Relaxed surfaces of PrVO3 (Pnma)

Miller indices refer to the conventional cell with roughly a = 5.5 Å, b = 7.9 Å, c = 5.5 Å. A slab's termination, or an adsorbate's site, needn't be the most stable one. Unless it was free, the lattice is the bulk crystal's, which may come from another functional.

A (121) slab with H2O added as an adsorbate (2 H, 37 O, 12 Pr and 12 V atoms), relaxed in r2SCAN+U with the first 19 atoms held:
63
Lattice="7.9073 0 0 -0.1858 11.0264 0 0 0 23.5087" pbc="T T F"
O 3.978 1.599 6.78
O -0.03 3.542 6.806
O 4.051 7.127 6.797
O -0.085 9.045 6.818
O 2.053 5.216 7.545
Pr 2.091 2.674 7.722
V 0.116 5.156 7.736
V 3.985 5.509 7.726
V -0.014 10.633 7.728
V 3.915 11.016 7.748
O 6.134 0.164 7.834
Pr 5.962 2.58 7.787
O 1.994 10.536 7.819
Pr 6.03 7.956 7.901
Pr 2.128 8.1 7.865
O 6.008 5.423 7.983
O 3.961 3.715 8.779
O 0.239 6.944 8.846
O 4.244 9.251 8.801
O 0.5 1.385 8.851
O 3.797 6.433 9.447
O 7.638 9.697 9.436
O 3.863 0.931 9.46
O 0.149 4.277 9.503
O 6.054 2.403 10.226
O 2.016 8.432 10.385
Pr 1.792 10.878 10.444
Pr 5.836 10.919 10.408
V 0.112 2.576 10.494
V 4.048 2.584 10.489
Pr 6.095 5.332 10.514
V 0.022 8.084 10.493
V 3.945 8.081 10.506
Pr 2.135 5.27 10.633
O 5.914 7.733 10.567
O 2.064 2.774 10.742
O 0.094 0.95 11.54
O 4.327 4.217 11.537
O 4.152 9.703 11.548
O 0.312 6.5 11.687
O 7.732 9.188 12.093
O 4.031 1.436 12.17
O 7.599 3.762 12.201
O 3.646 6.932 12.243
O 2.06 4.85 13.044
O 1.905 10.716 13.02
Pr 5.737 8.191 13.134
Pr 2.071 2.499 13.205
V 0.041 5.374 13.191
Pr 1.857 8.226 13.245
V 3.865 10.688 13.207
O 5.819 10.954 13.178
Pr 6.004 2.376 13.251
V 4.036 5.114 13.273
O 5.971 5.772 13.295
V -0.116 10.875 13.284
O 0.162 1.543 14.209
O 4.159 3.496 14.215
O 3.85 9.102 14.21
O 0.669 6.57 14.606
O 7.664 9.259 14.644
H 0.076 6.947 15.262
H 7.602 9.54 15.56

A (121) slab (36 O, 12 Pr and 12 V atoms), relaxed in r2SCAN+U with the first 19 atoms held:
60
Lattice="7.9073 0 0 -0.1858 11.0264 0 0 0 23.5087" pbc="T T F"
O 3.978 1.599 6.78
O -0.03 3.542 6.806
O 4.051 7.127 6.797
O -0.085 9.045 6.818
O 2.053 5.216 7.545
Pr 2.091 2.674 7.722
V 0.116 5.156 7.736
V 3.985 5.509 7.726
V -0.014 10.633 7.728
V 3.915 11.016 7.748
O 6.134 0.164 7.834
Pr 5.962 2.58 7.787
O 1.994 10.536 7.819
Pr 6.03 7.956 7.901
Pr 2.128 8.1 7.865
O 6.008 5.423 7.983
O 3.961 3.715 8.779
O 0.239 6.944 8.846
O 4.244 9.251 8.801
O 0.515 1.375 8.863
O 3.724 6.468 9.42
O 7.637 9.698 9.441
O 3.861 0.938 9.456
O 0.184 4.243 9.476
O 6.054 2.427 10.211
O 2.015 8.455 10.441
Pr 1.802 10.883 10.442
Pr 5.825 10.924 10.398
V 0.109 2.575 10.496
V 4.053 2.582 10.495
V 0.015 8.081 10.501
V 3.966 8.084 10.505
Pr 2.109 5.264 10.615
Pr 6.147 5.28 10.559
O 5.914 7.701 10.567
O 2.064 2.748 10.787
O 0.057 0.909 11.52
O 4.263 4.221 11.543
O 0.287 6.466 11.58
O 4.178 9.716 11.553
O 4.111 1.449 12.186
O 7.615 3.769 12.158
O 3.691 6.912 12.213
O 7.714 9.209 12.155
O 1.924 10.735 13.039
Pr 5.829 8.057 13.146
Pr 1.901 8.2 13.118
Pr 2.116 2.575 13.203
O 1.984 4.993 13.185
O 5.929 5.637 13.212
V 3.934 10.66 13.248
Pr 6.011 2.475 13.272
V 4.009 5.147 13.268
V 0.034 5.529 13.294
V -0.081 11.011 13.251
O 5.875 10.972 13.345
O 0.218 1.587 14.195
O 4.119 3.531 14.226
O 0.099 7.139 14.2
O 3.908 9.056 14.187
